Relaxed structures: P4/mmm TaRu(101) on P6/mmm TaB2(10-12)

4 cells of TaRu(101) on 3 of TaB2(10-12), with [010] along [10-1-1]; the film is strained by +3.2% and +1.7% in the plane and −2.9% along its normal. The learned potential PET-MAD placed the film on the substrate, for up to three pairs of terminations. DFT then relaxed up to 6 Å on each side of the interface, with the rest of the substrate held and the rest of the film rigid, and the same atoms of each slab alone.

The interface (48 B, 24 Ru and 48 Ta atoms), relaxed in r2SCAN+rVV10:
120
Lattice="0 6.2812 0 -9.2459 0 0 0 0 38.4" pbc="T T F"
Ta -6.166 0.583 7.675
Ta -3.084 0.583 7.675
Ta -0.002 0.583 7.675
B -6.163 4.513 8.021
B -3.081 4.513 8.021
B 0.001 4.513 8.021
B -7.704 5.202 8.184
B -4.622 5.202 8.184
B -1.54 5.202 8.184
Ta -7.704 2.939 8.948
Ta -4.622 2.939 8.948
Ta -1.54 2.939 8.948
B -7.705 0.521 9.388
B -4.623 0.521 9.388
B -1.541 0.521 9.388
B -6.164 1.305 9.836
B -3.082 1.305 9.836
B 0 1.305 9.836
Ta -6.163 5.213 10.319
Ta -3.081 5.213 10.319
Ta 0.001 5.213 10.319
B -6.164 2.84 10.779
B -3.082 2.84 10.779
B 0 2.84 10.779
B -7.705 3.607 11.236
B -4.623 3.607 11.236
B -1.541 3.607 11.236
Ta -7.704 1.223 11.689
Ta -4.622 1.223 11.689
Ta -1.54 1.223 11.689
B -7.705 5.125 12.169
B -4.623 5.125 12.169
B -1.541 5.125 12.169
B -6.164 5.874 12.637
B -3.082 5.874 12.637
B 0 5.874 12.637
Ta -6.162 3.487 13.124
Ta -3.082 3.494 13.11
Ta -0.002 3.487 13.124
B -9.243 1.109 13.571
B -6.167 1.109 13.571
B -3.082 1.107 13.55
B -4.621 1.868 14.033
B -1.543 1.868 14.033
B -7.705 1.869 14.057
Ta -7.705 5.773 14.519
Ta -4.619 5.768 14.491
Ta -1.546 5.768 14.491
B -7.705 3.405 15.001
B -4.625 3.389 14.984
B -1.539 3.389 14.984
B -6.161 4.167 15.462
B -3.082 4.165 15.456
B -0.004 4.167 15.462
Ta -9.24 1.761 15.898
Ta -6.171 1.762 15.899
Ta -3.082 1.763 15.866
B -6.161 5.689 16.445
B -3.083 5.699 16.428
B -0.004 5.689 16.445
B -4.641 0.146 16.92
B -1.524 0.146 16.92
B -7.705 0.097 17.033
Ta -4.604 4.064 17.24
Ta -1.561 4.064 17.24
Ta -7.706 4.053 17.297
B -7.706 1.642 17.8
B -4.649 1.66 17.829
B -1.516 1.66 17.827
B -3.083 2.439 17.973
B -9.24 2.423 18.181
B -6.172 2.425 18.181
Ta -3.082 0.156 18.786
Ta -7.707 6.192 19.53
Ta -7.707 2.946 19.857
Ta -3.083 3.37 19.901
Ru -5.619 4.655 19.868
Ru -0.558 4.655 19.878
Ru -5.265 1.544 19.998
Ru -0.902 1.544 19.999
Ta -5.355 6.167 21.872
Ta -0.797 6.173 21.879
Ru -3.081 1.432 22.033
Ru -7.704 1.451 22.001
Ta -5.368 3.089 21.968
Ta -0.788 3.087 21.973
Ru -7.704 4.662 22.065
Ru -3.071 4.651 22.099
Ru -5.445 1.471 24.144
Ta -7.692 3.056 24.148
Ru -0.71 1.472 24.155
Ta -3.073 3.021 24.15
Ru -5.401 4.637 24.198
Ru -0.743 4.638 24.199
Ta -7.691 6.188 24.177
Ta -3.072 6.216 24.187
Ru -7.67 1.481 26.353
Ru -3.047 1.481 26.353
Ta -5.359 3.051 26.353
Ta -0.736 3.051 26.353
Ru -7.67 4.621 26.353
Ru -3.047 4.621 26.353
Ta -5.359 6.192 26.353
Ta -0.736 6.192 26.353
Ru -5.301 1.482 28.553
Ru -0.678 1.482 28.553
Ta -7.622 3.052 28.598
Ta -2.999 3.052 28.598
Ru -5.301 4.622 28.553
Ru -0.678 4.622 28.553
Ta -7.622 6.193 28.598
Ta -2.999 6.193 28.598
Ru -7.606 1.483 30.586
Ru -2.983 1.483 30.586
Ru -7.606 4.624 30.586
Ru -2.983 4.624 30.586
Ta -5.313 3.054 30.756
Ta -0.69 3.054 30.756
Ta -5.313 6.195 30.756
Ta -0.69 6.195 30.756

The strained slab of P4/mmm TaRu(101) alone (24 Ru and 24 Ta atoms), relaxed in r2SCAN+rVV10:
48
Lattice="0 6.2812 0 -9.2459 0 0 0 0 24" pbc="T T F"
Ta -8.245 2.941 6.458
Ta -3.622 2.941 6.458
Ta -8.245 6.081 6.458
Ta -3.622 6.081 6.458
Ru -5.922 1.37 6.644
Ru -1.3 1.37 6.644
Ru -5.922 4.511 6.644
Ru -1.299 4.511 6.644
Ru -8.255 1.37 8.625
Ru -3.632 1.37 8.625
Ru -8.255 4.511 8.625
Ru -3.632 4.511 8.625
Ta -5.941 2.941 8.654
Ta -1.318 2.941 8.654
Ta -5.941 6.081 8.654
Ta -1.318 6.081 8.654
Ru -5.901 1.37 10.761
Ru -1.278 1.37 10.761
Ru -5.901 4.511 10.761
Ru -1.278 4.511 10.761
Ta -8.184 2.94 10.943
Ta -3.561 2.94 10.943
Ta -8.184 6.081 10.943
Ta -3.561 6.081 10.943
Ru -7.661 1.37 13.091
Ru -3.038 1.37 13.091
Ta -5.349 2.941 13.091
Ta -0.727 2.941 13.091
Ru -7.661 4.511 13.091
Ru -3.038 4.511 13.091
Ta -5.349 6.081 13.091
Ta -0.727 6.081 13.091
Ru -5.292 1.371 15.291
Ru -0.669 1.371 15.291
Ta -7.613 2.942 15.336
Ta -2.99 2.942 15.336
Ru -5.292 4.512 15.291
Ru -0.669 4.512 15.291
Ta -7.613 6.083 15.336
Ta -2.99 6.083 15.336
Ru -7.597 1.373 17.324
Ru -2.974 1.373 17.324
Ru -7.597 4.513 17.324
Ru -2.974 4.513 17.324
Ta -5.303 2.943 17.493
Ta -0.68 2.943 17.493
Ta -5.303 6.084 17.493
Ta -0.68 6.084 17.493

The interface (48 B, 24 Ru and 48 Ta atoms), relaxed in r2SCAN+rVV10:
120
Lattice="0 6.2812 0 -9.2459 0 0 0 0 38.4" pbc="T T F"
B -9.243 4.449 7.499
B -6.161 4.449 7.499
B -3.079 4.449 7.499
B -7.703 5.237 7.752
B -4.621 5.237 7.752
B -1.539 5.237 7.752
Ta -7.704 2.974 8.328
Ta -4.622 2.974 8.328
Ta -1.54 2.974 8.328
B -7.704 0.523 8.552
B -4.622 0.523 8.552
B -1.54 0.523 8.552
B -6.163 1.267 9.005
B -3.081 1.267 9.005
B 0.001 1.267 9.005
Ta -6.163 5.211 9.685
Ta -3.081 5.211 9.685
Ta 0.001 5.211 9.685
B -6.164 2.789 10.114
B -3.082 2.789 10.114
B 0 2.789 10.114
B -7.705 3.577 10.577
B -4.623 3.577 10.577
B -1.541 3.577 10.577
Ta -7.704 1.198 11.01
Ta -4.622 1.198 11.01
Ta -1.54 1.198 11.01
B -7.705 5.116 11.511
B -4.623 5.116 11.511
B -1.541 5.116 11.511
B -6.164 5.878 11.97
B -3.082 5.878 11.97
B 0 5.878 11.97
Ta -6.164 3.489 12.423
Ta -3.082 3.489 12.423
Ta 0 3.489 12.423
B -9.244 1.113 12.893
B -6.164 1.114 12.906
B -3.084 1.113 12.893
B -7.699 1.869 13.366
B -4.629 1.868 13.367
B -1.541 1.867 13.352
Ta -7.705 5.751 13.82
Ta -4.624 5.75 13.819
Ta -1.541 5.756 13.82
B -7.704 3.384 14.309
B -4.625 3.385 14.309
B -1.541 3.384 14.296
B -6.165 4.128 14.791
B -3.082 4.124 14.781
B -0.001 4.124 14.782
Ta -6.165 1.776 15.248
Ta -3.076 1.767 15.206
Ta -0.007 1.767 15.206
B -9.245 5.654 15.673
B -6.165 5.662 15.683
B -3.083 5.653 15.673
B -7.716 0.168 16.114
B -4.613 0.167 16.115
B -1.541 0.157 16.135
Ta -7.711 4.031 16.628
Ta -4.618 4.03 16.626
Ta -1.541 4.043 16.617
B -7.718 1.742 17.195
B -4.61 1.742 17.194
B -1.541 1.726 17.169
B -3.073 2.453 17.691
B -0.01 2.453 17.695
Ta -6.165 0.142 17.818
B -6.163 2.495 17.766
Ta -9.242 0.096 17.864
Ta -3.085 0.097 17.862
Ta -1.543 1.768 19.628
Ta -6.167 4.53 19.746
Ta -1.544 4.87 19.911
Ru -3.703 3.249 20.046
Ru -8.622 3.254 20.032
Ta -6.159 1.625 20.079
Ru -8.308 0.034 20.188
Ru -4.013 0.032 20.187
Ru -1.544 0.086 22.078
Ta -8.525 1.661 22.137
Ta -3.8 1.654 22.14
Ru -1.544 3.225 22.141
Ru -6.163 0.035 22.237
Ru -6.176 3.211 22.154
Ta -8.45 4.764 22.171
Ta -3.879 4.76 22.168
Ru -8.486 0.075 24.257
Ru -3.787 0.063 24.268
Ru -8.444 3.203 24.271
Ru -3.841 3.197 24.26
Ta -6.098 1.617 24.414
Ta -1.476 1.66 24.42
Ta -6.095 4.769 24.442
Ta -1.476 4.788 24.411
Ru -5.61 0.071 26.579
Ru -0.987 0.071 26.579
Ta -7.921 1.641 26.579
Ta -3.298 1.641 26.579
Ru -5.61 3.211 26.579
Ru -0.987 3.211 26.579
Ta -7.921 4.782 26.579
Ta -3.298 4.782 26.579
Ru -7.863 0.072 28.78
Ru -3.24 0.072 28.78
Ta -5.562 1.642 28.824
Ta -0.939 1.642 28.824
Ru -7.863 3.212 28.78
Ru -3.24 3.212 28.78
Ta -5.562 4.783 28.824
Ta -0.939 4.783 28.824
Ru -5.546 0.073 30.812
Ru -0.923 0.073 30.812
Ru -5.546 3.214 30.812
Ru -0.923 3.214 30.812
Ta -7.875 1.644 30.982
Ta -3.252 1.644 30.982
Ta -7.875 4.784 30.982
Ta -3.252 4.784 30.982
